Relaxed structures from a DFT study of interstitial O near the interface of amorphous Al2O3 on amorphous InGaZnO4

They can include metastable forms and reference structures, such as a clean host or a free molecule. Learned potentials proposed many of the starting structures, and made any amorphous part.

A periodic cell (Al52Ga20In20O159Zn20, charge -2), relaxed in r2SCAN:
271
Lattice="11 0 0 0 11 0 0 0 25.6374" pbc="T T T"
O 7.594 9.505 0.25
Ga 8.303 3.771 0.329
O 0.302 9.946 0.263
In 2.575 3.964 0.493
Zn 6.923 0.269 0.665
Zn 3.58 0.551 0.691
O 5.735 7.207 0.682
Ga 5.701 5.317 1.095
O 8.98 5.339 1.119
In 3.597 7.532 1.077
O 1.407 7.738 1.134
In 9.433 9.117 1.083
O 5.859 3.243 1.192
In 10.96 6.166 1.183
O 3.845 5.409 1.298
O 3.095 2.223 1.633
O 9.076 2.668 1.619
O 3.372 9.806 1.572
Zn 10.973 2.904 1.652
O 0.417 0.991 1.768
Zn 1.5 9.658 1.857
O 0.93 4.471 2.176
O 5.795 0.294 2.304
O 9.666 7.548 2.544
O 8.847 10.588 2.529
Ga 5.825 2.11 2.582
O 6.403 5.55 2.88
Zn 8.463 5.809 2.99
Ga 10.419 0.307 3.147
O 4.33 7.703 3.083
Ga 2.861 2.02 3.427
Zn 8.87 2.843 3.533
O 0.442 9.721 3.509
In 4.327 9.878 3.463
O 1.092 6.716 3.674
O 7.185 2.037 3.822
O 4.614 2.662 3.896
Zn 5.012 4.681 4.008
Ga 1.337 4.867 3.958
Ga 10.773 7.969 3.974
O 2.92 0.332 4.085
In 7.467 10.916 4.21
O 9.347 4.524 4.267
Zn 2.917 7.107 4.282
In 6.071 7.326 4.295
O 1.644 2.983 4.364
O 6.098 9.39 4.402
O 10.106 1.452 4.543
O 3.206 5.168 4.518
O 7.956 6.873 5.014
Zn 1.662 10.178 5.041
O 3.011 8.823 5.128
Ga 5.694 2.379 5.538
O 6.189 4.177 5.533
O 8.818 10.072 5.596
Zn 0.077 2.921 5.672
O 0.815 4.876 5.847
O 10.684 8.074 5.763
O 6.599 0.867 5.968
In 8.275 4.954 5.985
O 5.056 6.806 6.081
In 2.745 3.98 6.305
O 4.091 2.268 6.557
In 9.809 0.508 6.692
In 8.72 8.212 6.666
O 0.871 10.714 6.725
Zn 0.302 6.49 6.75
In 3.903 8.263 6.963
Zn 2.704 0.895 7.146
O 9.675 2.608 7.069
O 1.442 2.499 7.18
O 4.122 10.374 7.308
Zn 5.626 5.396 7.374
O 9.424 6.214 7.379
O 1.787 7.615 7.588
In 6.375 10.808 7.715
O 7.397 4.415 7.815
O 7.004 8.769 7.771
O 3.939 4.522 7.88
Ga 0.833 9.222 7.853
O 8.437 0.362 8.318
O 10.13 8.848 8.45
Ga 4.371 2.758 8.509
O 6.013 1.877 8.592
In 8.025 2.526 8.55
In 0.245 3.013 8.858
Zn 8.518 5.477 9.031
O 3.311 1.159 9.142
O 4.181 8.315 9.073
O 5.881 6.151 9.221
Ga 3.86 10.196 9.216
O 1.922 9.73 9.317
O 10.916 1.013 9.41
Zn 2.201 7.562 9.597
O 9.424 3.78 9.683
In 6.317 8.169 9.68
O 5.681 10.407 9.766
Ga 9.99 7.813 10.018
Zn 1.613 0.51 10.079
O 1.742 3.697 10.098
O 4.531 3.559 10.221
O 8.302 7.027 10.184
In 9.332 0.084 10.344
Ga 4.673 5.372 10.348
O 0.449 6.759 10.312
Zn 5.962 1.231 10.575
O 7.883 1.601 10.606
O 3.174 6.443 10.804
O 9.797 9.255 11.205
Ga 3.171 2.837 11.33
In 1.219 5.123 11.581
O 2.139 1.28 11.747
In 9.022 2.925 11.754
O 3.221 9.378 11.808
Ga 4.23 7.63 11.945
O 5.921 8.447 11.864
O 4.777 1.726 11.985
O 5.416 5.931 12.005
Zn 7.437 6.291 11.963
O 10.942 3.322 12.321
O 9.908 0.845 12.442
O 8.094 4.597 12.476
Zn 3.731 0.097 12.603
O 2.878 4.16 12.562
Ga 0.689 1.282 12.955
Ga 9.804 8.715 12.983
O 8.268 7.681 13.153
O 0.533 8.066 13.324
Ga 2.176 8.984 13.328
O 7.538 2.159 13.531
Zn 4.335 5.003 13.454
O 0.421 5.448 13.521
O 3.318 7.345 13.491
Ga 6.675 8.533 13.632
Ga 5.569 2.028 13.773
O 1.443 10.717 13.786
Al 10.986 3.841 14.128
O 5.769 3.853 14.066
Al 7.629 4.012 14.093
O 6.873 10.265 14.073
O 4.612 0.434 14.224
In 8.616 0.56 14.305
O 0.9 2.339 14.399
O 9.696 9.806 14.431
Al 0.579 6.785 14.578
O 9.33 3.675 14.859
O 7.432 5.564 15.071
O 2.934 9.185 15.114
O 5.768 7.726 15.159
Al 3.6 7.522 15.326
O 4.148 5.747 15.387
Al 5.937 0.032 15.483
Al 1.845 10.502 15.54
O 1.944 6.694 15.626
O 10.192 7.164 15.564
O 5.784 1.789 15.79
O 3.101 3.383 15.873
Al 5.837 5.8 15.891
O 0.672 4.259 15.967
Al 9.901 8.947 15.958
Al 1.373 2.483 16.144
Al 2.452 5.019 16.082
Al 8.597 6.5 16.086
O 7.808 0.178 16.219
O 8.284 8.302 16.349
O 2.237 0.963 16.365
O 0.459 9.689 16.401
Al 4.655 2.877 16.561
O 10.642 1.919 16.704
Al 9.749 3.48 16.681
O 5.459 9.824 16.718
Al 6.601 8.418 16.843
O 5.711 4.289 16.955
O 8.911 5.134 17.209
O 8.071 2.789 17.271
O 6.714 6.586 17.323
O 3.903 7.696 17.278
Al 7.863 1.103 17.696
Al 7.305 4.286 17.671
Al 4.199 9.336 17.847
O 2.47 5.25 17.851
O 2.751 10.201 17.865
O 4.25 2.034 18.046
O 1.591 2.64 18.13
Al 0.999 9.634 18.114
Al 2.63 1.084 18.203
Al 2.719 6.902 18.349
Al 10.858 1.825 18.577
O 10.322 3.582 18.554
O 1.369 7.975 18.571
O 6.457 0.571 18.674
Al 1.138 4.327 18.692
O 6.775 8.645 18.668
O 10.229 9.146 18.67
O 9.268 0.85 18.775
O 0.85 0.257 18.871
O 0.128 5.798 18.964
Al 7.211 6.918 19.086
Al 9.459 5.093 19.225
O 8.94 6.886 19.323
Al 10.698 7.495 19.31
O 7.482 4.772 19.353
Al 5.109 1.557 19.52
O 4.583 9.371 19.665
Al 9.48 10.371 19.686
Al 6.394 10.059 19.782
O 3.323 0.922 19.981
O 3.467 6.778 19.958
O 5.974 6.462 20.302
O 1.889 4.294 20.389
O 0.435 1.971 20.478
O 5.993 2.856 20.488
O 7.991 10.203 20.545
Al 0.965 0.264 20.735
Al 4.862 7.814 20.749
Al 6.189 4.692 20.765
O 5.588 0.397 20.927
O 2.039 9.787 20.886
O 9.759 4.771 20.975
Al 3.737 10.477 20.97
Al 2.96 5.526 21.08
O 0.092 7.522 21.051
O 10.424 10.456 21.138
Al 1.308 3.033 21.494
O 6.209 8.791 21.531
O 4.402 4.642 21.655
Al 6.612 1.709 21.826
Al 0.06 5.819 21.826
Al 1.653 8.213 21.795
O 3.623 8.288 22.019
O 1.834 6.329 22.182
Al 7.602 9.644 22.159
O 8.274 2.383 22.27
O 7.196 4.909 22.311
Al 8.875 4.227 22.407
O 2.711 2.505 22.528
O 1.014 0.516 22.571
O 0.445 4.011 22.658
O 3.872 10.951 22.786
Al 4.167 3.419 22.918
Al 10.618 10.289 22.9
O 7.022 0.143 23.047
O 9.069 9.111 23.028
O 5.628 2.441 23.143
O 9.812 5.968 23.138
Al 2.489 0.899 23.327
O 0.77 8.9 23.307
O 5.041 6.485 23.642
Al 4.164 7.957 23.642
Al 6.591 5.794 23.728
Al 5.367 10.861 23.739
Al 9.296 7.497 23.787
Al 8.698 1.737 23.883
O 10.005 0.565 24.224
O 9.314 3.568 24.228
O 7.599 7.189 24.223
Al 0.097 3.975 24.346
O 5.376 9.163 24.286
O 4.076 3.521 24.691
O 2.844 8.081 24.771
O 2.165 0.579 24.991
Al 5.721 2.681 25.031
Al 1.06 8.427 25.031
O 6.702 4.631 25.11
O 5.201 0.848 25.221
O 7.505 1.98 25.196
O 1.002 5.184 25.229
Al 6.576 8.248 25.224
O 10.277 7.699 25.259
O 0.59 2.613 25.363
Al 0.459 0.777 25.526

A periodic cell (Al52Ga20In20O159Zn20), relaxed in r2SCAN:
271
Lattice="11 0 0 0 11 0 0 0 25.6374" pbc="T T T"
O 7.581 9.482 0.224
O 0.287 9.919 0.245
Ga 8.307 3.757 0.315
In 2.578 3.951 0.494
Zn 6.953 0.253 0.685
Zn 3.56 0.541 0.687
O 5.718 7.188 0.67
Ga 5.699 5.3 1.082
O 8.975 5.333 1.099
In 3.587 7.514 1.08
O 1.398 7.72 1.139
In 9.418 9.09 1.055
O 5.851 3.229 1.178
In 10.955 6.147 1.178
O 3.844 5.387 1.317
O 3.087 2.206 1.641
O 9.089 2.667 1.611
Zn 10.992 2.895 1.643
O 3.349 9.809 1.594
O 0.412 0.973 1.745
Zn 1.473 9.642 1.847
O 0.933 4.473 2.184
O 5.823 0.285 2.349
O 9.638 7.547 2.544
O 8.794 10.604 2.46
Ga 5.801 2.117 2.576
O 6.396 5.553 2.872
Zn 8.448 5.815 2.957
Ga 10.367 0.306 3.087
O 4.298 7.695 3.092
Ga 2.842 2.028 3.436
Zn 8.853 2.881 3.511
O 0.395 9.729 3.495
In 4.277 9.877 3.489
O 1.04 6.717 3.709
O 7.164 2.087 3.821
O 4.594 2.683 3.89
Zn 4.984 4.695 3.978
Ga 1.331 4.872 3.974
Ga 10.726 7.986 3.984
O 2.907 0.359 4.147
In 7.378 10.918 4.129
O 9.349 4.556 4.261
Zn 2.865 7.119 4.263
In 6.034 7.32 4.296
O 1.628 3.003 4.364
O 10.1 1.469 4.486
O 6.029 9.384 4.458
O 3.198 5.189 4.562
O 7.927 6.9 5.016
Zn 1.601 10.197 5.026
O 2.948 8.832 5.122
Ga 5.705 2.42 5.505
O 6.167 4.227 5.533
O 8.761 10.058 5.482
Zn 0.111 2.956 5.66
O 10.653 8.132 5.786
O 6.576 0.888 5.934
O 0.839 4.906 5.893
In 8.268 4.987 5.967
O 5.051 6.821 6.121
In 2.78 4.048 6.38
In 9.755 0.55 6.485
O 4.126 2.327 6.58
In 8.659 8.242 6.614
Zn 0.279 6.527 6.738
O 0.812 10.754 6.711
In 3.857 8.279 6.93
O 9.701 2.633 7.02
Zn 2.713 0.934 7.084
O 1.475 2.528 7.172
O 4.131 10.395 7.281
Zn 5.637 5.39 7.371
O 9.399 6.295 7.386
O 1.732 7.669 7.604
In 6.333 10.825 7.665
O 7.415 4.433 7.8
O 7.019 8.82 7.811
Ga 0.785 9.278 7.852
O 3.982 4.51 8.025
O 8.416 0.411 8.14
In 8.075 2.555 8.512
Ga 4.389 2.712 8.547
O 6.059 1.878 8.629
O 10.092 9.031 8.592
In 0.236 3.043 8.802
Zn 8.54 5.507 9.021
O 4.168 8.328 9.038
O 3.299 1.17 9.097
Ga 3.836 10.224 9.174
O 5.902 6.117 9.257
O 1.92 9.77 9.298
O 10.926 1.109 9.532
O 9.435 3.808 9.645
Zn 2.227 7.621 9.591
In 6.273 8.148 9.66
O 5.637 10.402 9.825
O 1.692 3.876 10.006
In 9.337 10.92 9.989
Zn 1.622 0.508 10.108
Ga 9.972 7.89 10.111
O 8.298 7.064 10.2
Ga 4.67 5.282 10.322
O 4.531 3.415 10.368
O 0.468 6.905 10.361
Zn 6.108 1.291 10.541
O 8.056 1.51 10.569
O 3.179 6.395 10.749
Ga 2.883 2.989 11.194
O 9.747 9.354 11.279
In 1.195 5.304 11.587
O 2.188 1.371 11.696
In 9.191 2.823 11.732
O 3.251 9.295 11.745
Zn 7.539 6.232 11.914
O 5.437 5.945 11.993
Ga 4.192 7.505 11.954
O 5.837 8.534 11.962
O 5.221 1.253 12.211
Zn 4.781 10.389 12.201
O 10.971 3.636 12.253
O 8.128 4.512 12.385
O 2.848 4.229 12.525
O 10.103 1.049 12.755
Ga 0.924 1.259 13.027
Ga 9.773 8.908 13.078
O 8.305 7.688 13.156
Ga 2.249 9.09 13.319
Zn 4.352 4.912 13.426
O 0.523 8.248 13.401
O 3.266 7.348 13.504
O 0.582 5.591 13.622
Ga 5.912 2.054 13.682
O 7.774 2.18 13.748
Ga 6.668 8.327 13.701
O 1.513 10.74 13.892
O 5.876 3.862 14
Al 0.069 3.971 14.049
Al 7.757 4.058 14.05
O 6.807 10.178 14.082
O 5.261 10.167 14.153
O 1.01 2.498 14.334
Al 0.644 6.957 14.634
O 9.486 9.917 14.566
In 9.282 1.053 14.785
O 9.443 3.788 14.834
O 7.482 5.578 15.038
O 3.024 9.192 15.122
O 5.762 7.614 15.21
O 4.141 5.701 15.346
Al 3.632 7.503 15.326
O 5.391 1.509 15.409
O 10.21 7.228 15.597
Al 1.91 10.443 15.637
O 1.971 6.749 15.731
Al 6.165 10.931 15.675
O 3.088 3.396 15.84
Al 5.843 5.698 15.829
Al 9.833 8.971 16.033
Al 1.418 2.51 16.083
O 0.674 4.255 16.082
Al 2.459 5.039 16.087
Al 8.653 6.486 16.062
O 7.827 0.306 16.249
O 2.256 0.986 16.314
Al 4.615 2.776 16.436
O 8.215 8.243 16.38
O 0.442 9.685 16.392
O 10.539 1.863 16.467
Al 9.833 3.566 16.662
O 5.756 4.12 16.792
O 5.552 9.748 16.825
Al 6.545 8.234 16.945
O 8.085 2.804 17.245
O 8.942 5.138 17.198
O 3.962 7.661 17.288
O 6.669 6.406 17.366
Al 7.297 4.316 17.63
O 2.735 10.161 17.729
Al 7.904 1.151 17.79
O 4.301 1.937 17.943
O 2.531 5.207 17.859
Al 4.195 9.305 17.856
O 1.548 2.577 18.066
Al 0.985 9.585 18.101
Al 2.641 1.046 18.155
Al 2.741 6.872 18.338
O 10.329 3.511 18.501
Al 1.165 4.302 18.646
O 1.38 7.942 18.561
O 10.205 9.097 18.611
O 6.491 0.539 18.667
Al 10.892 1.789 18.652
O 6.768 8.505 18.731
O 0.875 0.212 18.846
O 9.328 0.819 18.778
O 0.132 5.745 18.907
Al 9.472 5.043 19.221
Al 7.218 6.789 19.154
O 7.477 4.739 19.338
O 8.955 6.827 19.34
Al 10.705 7.439 19.29
Al 5.121 1.514 19.486
O 4.564 9.342 19.643
Al 9.484 10.309 19.681
Al 6.391 9.973 19.802
O 3.341 0.891 19.905
O 3.469 6.743 19.951
O 1.892 4.243 20.351
O 5.96 6.391 20.353
O 0.453 1.925 20.461
O 5.995 2.803 20.466
O 7.995 10.185 20.534
Al 0.98 0.208 20.733
Al 4.856 7.766 20.749
Al 6.164 4.626 20.79
O 5.571 0.352 20.897
O 2.069 9.76 20.862
O 9.781 4.704 20.954
O 0.115 7.477 21.02
Al 3.762 10.47 20.959
Al 2.961 5.478 21.064
O 10.447 10.387 21.11
Al 1.312 3.003 21.486
O 6.209 8.775 21.48
O 4.391 4.579 21.642
Al 6.604 1.657 21.827
Al 0.069 5.781 21.823
Al 1.671 8.175 21.784
O 3.623 8.246 22.015
O 1.84 6.282 22.166
Al 7.597 9.616 22.155
O 8.271 2.34 22.259
O 7.197 4.857 22.307
Al 8.877 4.191 22.396
O 2.707 2.46 22.508
O 1.011 0.478 22.551
O 0.456 3.983 22.649
O 3.874 10.93 22.774
Al 4.155 3.376 22.922
Al 10.617 10.248 22.89
O 6.995 0.104 23.026
O 9.069 9.08 23.009
O 5.621 2.402 23.137
O 9.799 5.939 23.104
Al 2.482 0.861 23.32
O 0.775 8.861 23.288
O 5.035 6.439 23.621
Al 4.155 7.909 23.642
Al 6.59 5.759 23.716
Al 9.29 7.463 23.773
Al 5.356 10.828 23.755
Al 8.709 1.721 23.88
O 10.006 0.536 24.203
O 9.321 3.543 24.211
O 7.591 7.164 24.203
Al 0.105 3.947 24.339
O 5.367 9.123 24.264
O 4.069 3.483 24.69
O 2.838 8.047 24.773
O 2.157 0.542 24.98
Al 5.721 2.648 25.027
Al 1.054 8.397 25.022
O 6.704 4.608 25.103
O 5.204 0.814 25.239
O 7.51 1.955 25.191
O 1 5.161 25.223
O 10.275 7.667 25.241
Al 6.568 8.22 25.209
O 0.595 2.587 25.351
Al 0.451 0.752 25.511

A periodic cell (Al52Ga20In20O159Zn20), relaxed in r2SCAN:
271
Lattice="11 0 0 0 11 0 0 0 25.6374" pbc="T T T"
O 7.589 9.485 0.222
O 0.295 9.92 0.247
Ga 8.309 3.761 0.325
In 2.579 3.944 0.498
Zn 6.96 0.258 0.679
Zn 3.57 0.532 0.677
O 5.718 7.19 0.676
Ga 5.7 5.299 1.092
O 8.971 5.335 1.119
In 3.581 7.503 1.086
O 1.395 7.718 1.142
In 9.424 9.088 1.063
O 5.862 3.221 1.185
In 10.954 6.143 1.185
O 3.845 5.38 1.318
O 3.094 2.197 1.634
O 9.088 2.662 1.614
Zn 10.991 2.89 1.65
O 3.358 9.795 1.577
O 0.415 0.969 1.752
Zn 1.481 9.639 1.855
O 0.934 4.467 2.193
O 5.83 0.279 2.34
O 9.655 7.544 2.549
O 8.806 10.597 2.467
Ga 5.809 2.107 2.584
O 6.384 5.536 2.884
Zn 8.446 5.815 2.985
Ga 10.38 0.293 3.102
O 4.277 7.675 3.104
Ga 2.841 2.008 3.427
Zn 8.851 2.861 3.517
O 0.413 9.72 3.511
In 4.282 9.856 3.475
O 1.052 6.701 3.736
O 7.164 2.064 3.842
O 4.591 2.658 3.898
Zn 4.974 4.671 3.988
Ga 1.333 4.853 3.989
Ga 10.743 7.979 3.991
O 2.906 0.331 4.109
In 7.379 10.9 4.137
O 9.34 4.532 4.274
Zn 2.87 7.106 4.314
In 6.015 7.296 4.312
O 1.631 2.978 4.366
O 6.034 9.36 4.437
O 10.099 1.451 4.503
O 3.193 5.164 4.589
O 7.915 6.862 5.003
Zn 1.623 10.207 5.051
O 2.965 8.834 5.151
Ga 5.683 2.385 5.524
O 6.143 4.195 5.549
O 8.769 10.037 5.473
Zn 0.11 2.906 5.663
O 10.64 8.092 5.795
O 6.529 0.836 5.943
O 0.828 4.856 5.91
In 8.249 4.952 5.976
O 5.028 6.804 6.138
In 2.771 3.994 6.394
In 9.741 0.517 6.512
O 4.116 2.284 6.617
In 8.647 8.216 6.6
Zn 0.251 6.479 6.741
O 0.788 10.714 6.725
O 9.689 2.607 7.039
In 3.856 8.281 6.97
Zn 2.724 0.871 7.208
O 1.471 2.467 7.19
Zn 5.611 5.36 7.376
O 9.368 6.259 7.394
O 4.074 10.354 7.445
O 1.716 7.62 7.599
O 6.976 8.769 7.746
In 6.266 10.787 7.69
O 7.39 4.394 7.807
Ga 0.757 9.226 7.849
O 3.963 4.478 8.052
O 8.379 0.379 8.15
In 8.039 2.521 8.529
Ga 4.381 2.68 8.582
O 10.053 8.989 8.575
O 6.032 1.829 8.669
In 0.198 3.025 8.783
Zn 8.496 5.486 9.035
O 4.16 8.222 9.072
O 3.305 1.151 9.207
O 5.907 6.065 9.28
O 1.85 9.709 9.319
Ga 3.81 10.082 9.438
O 10.88 1.101 9.531
Zn 2.193 7.527 9.56
In 6.295 8.106 9.617
O 9.406 3.792 9.657
O 5.712 10.301 9.815
O 1.665 3.838 9.999
In 9.292 10.917 10.007
Zn 1.58 0.487 10.063
Ga 9.953 7.877 10.108
O 8.271 7.059 10.218
Ga 4.644 5.26 10.328
O 0.426 6.851 10.335
O 4.525 3.397 10.399
Zn 6.071 1.178 10.569
O 8.013 1.506 10.589
O 3.148 6.376 10.801
Ga 2.867 2.928 11.166
O 9.729 9.348 11.274
O 3.404 9.419 11.491
In 1.182 5.262 11.563
O 2.128 1.334 11.686
In 9.153 2.848 11.722
O 5.393 5.919 12.017
Zn 7.51 6.284 11.968
Ga 4.227 7.495 11.955
O 5.872 8.477 12.053
O 5.219 1.165 12.269
O 10.949 3.623 12.285
O 8.104 4.542 12.388
O 2.822 4.16 12.517
Zn 5.042 10.275 12.541
O 10.038 1.047 12.713
Ga 0.841 1.328 12.971
Ga 2.26 9.299 12.995
Ga 9.811 8.946 13.085
O 8.34 7.721 13.215
O 0.583 8.287 13.257
Zn 4.364 4.78 13.382
O 3.243 7.649 13.489
O 0.643 5.612 13.599
Ga 5.961 1.994 13.694
O 7.811 2.196 13.783
Ga 6.755 8.444 13.798
O 1.292 10.708 13.827
O 5.883 3.804 14.003
Al 0.083 4.013 14.076
Al 7.75 4.066 14.051
O 3.707 10.144 14.148
O 6.526 10.229 14.093
O 0.975 2.49 14.34
Al 0.722 7.039 14.531
O 9.533 9.913 14.607
In 9.311 1.035 14.775
O 9.443 3.883 14.841
O 7.454 5.602 15.014
O 4.139 5.724 15.242
O 5.738 7.639 15.224
Al 3.7 7.528 15.286
O 3.241 9.374 15.344
O 5.392 1.454 15.409
O 10.278 7.26 15.521
Al 1.841 10.541 15.51
O 2.021 6.841 15.67
Al 6.272 10.936 15.687
O 3.098 3.421 15.817
Al 5.826 5.722 15.815
Al 8.729 6.476 15.941
O 0.702 4.299 16.029
Al 2.464 5.084 16.037
Al 1.424 2.547 16.08
Al 9.875 8.967 16.083
O 7.902 0.318 16.272
O 2.236 1 16.304
O 8.234 8.196 16.341
Al 4.624 2.77 16.403
O 0.528 9.67 16.358
O 10.531 1.904 16.457
Al 9.8 3.592 16.658
O 5.745 4.134 16.754
O 5.6 9.757 16.8
Al 6.568 8.218 16.944
O 8.071 2.858 17.238
O 8.941 5.192 17.168
O 3.958 7.702 17.265
O 6.61 6.397 17.387
Al 7.279 4.39 17.609
Al 7.921 1.203 17.797
O 2.529 5.257 17.812
Al 4.231 9.346 17.835
O 2.783 10.22 17.827
O 4.305 1.962 17.928
O 1.555 2.612 18.047
Al 1.048 9.627 18.079
Al 2.656 1.074 18.157
Al 2.754 6.91 18.328
O 10.334 3.551 18.479
O 1.39 7.978 18.549
O 10.201 9.13 18.512
O 6.5 0.57 18.646
Al 1.179 4.342 18.627
Al 10.9 1.829 18.653
O 6.794 8.522 18.717
O 0.865 0.242 18.832
O 9.336 0.869 18.787
O 0.139 5.78 18.88
Al 9.478 5.079 19.211
Al 7.227 6.805 19.156
O 7.491 4.776 19.327
O 8.967 6.863 19.34
Al 10.715 7.473 19.263
Al 5.134 1.55 19.475
O 4.595 9.365 19.635
Al 9.505 10.331 19.643
Al 6.409 9.995 19.789
O 3.349 0.949 19.916
O 3.483 6.763 19.935
O 1.902 4.272 20.332
O 5.972 6.415 20.362
O 0.466 1.952 20.451
O 6.014 2.832 20.457
O 8.02 10.201 20.51
Al 0.995 0.231 20.719
Al 4.869 7.793 20.747
Al 6.175 4.65 20.795
O 5.588 0.381 20.878
O 9.796 4.728 20.938
O 2.095 9.787 20.851
Al 3.782 10.512 20.939
O 0.132 7.509 20.993
Al 2.972 5.504 21.055
O 10.47 10.383 21.077
Al 1.323 3.033 21.477
O 6.226 8.802 21.47
O 4.396 4.597 21.638
Al 6.617 1.682 21.825
Al 0.073 5.814 21.809
Al 1.686 8.2 21.774
O 3.632 8.245 22.015
Al 7.616 9.639 22.137
O 1.841 6.301 22.152
O 8.287 2.358 22.255
O 7.212 4.874 22.307
Al 8.898 4.215 22.392
O 1.017 0.494 22.534
O 2.709 2.483 22.507
O 0.454 4 22.643
O 3.887 10.951 22.759
Al 4.162 3.395 22.924
Al 10.629 10.259 22.871
O 7.001 0.118 23.011
O 9.08 9.095 22.994
O 5.632 2.427 23.13
O 9.799 5.965 23.082
Al 2.489 0.875 23.309
O 0.787 8.876 23.28
O 5.042 6.439 23.624
Al 4.157 7.907 23.645
Al 6.599 5.765 23.723
Al 5.365 10.83 23.745
Al 9.29 7.48 23.77
Al 8.726 1.741 23.878
O 10.018 0.545 24.191
O 9.331 3.561 24.213
O 7.595 7.173 24.206
Al 0.118 3.946 24.339
O 5.368 9.126 24.261
O 4.074 3.487 24.692
O 2.836 8.039 24.772
O 2.164 0.544 24.968
Al 5.728 2.654 25.027
Al 1.056 8.4 25.02
O 6.708 4.611 25.109
O 5.213 0.819 25.227
O 7.52 1.962 25.183
O 1.003 5.161 25.228
O 10.279 7.672 25.235
Al 6.567 8.225 25.215
O 0.6 2.586 25.354
Al 0.46 0.75 25.513
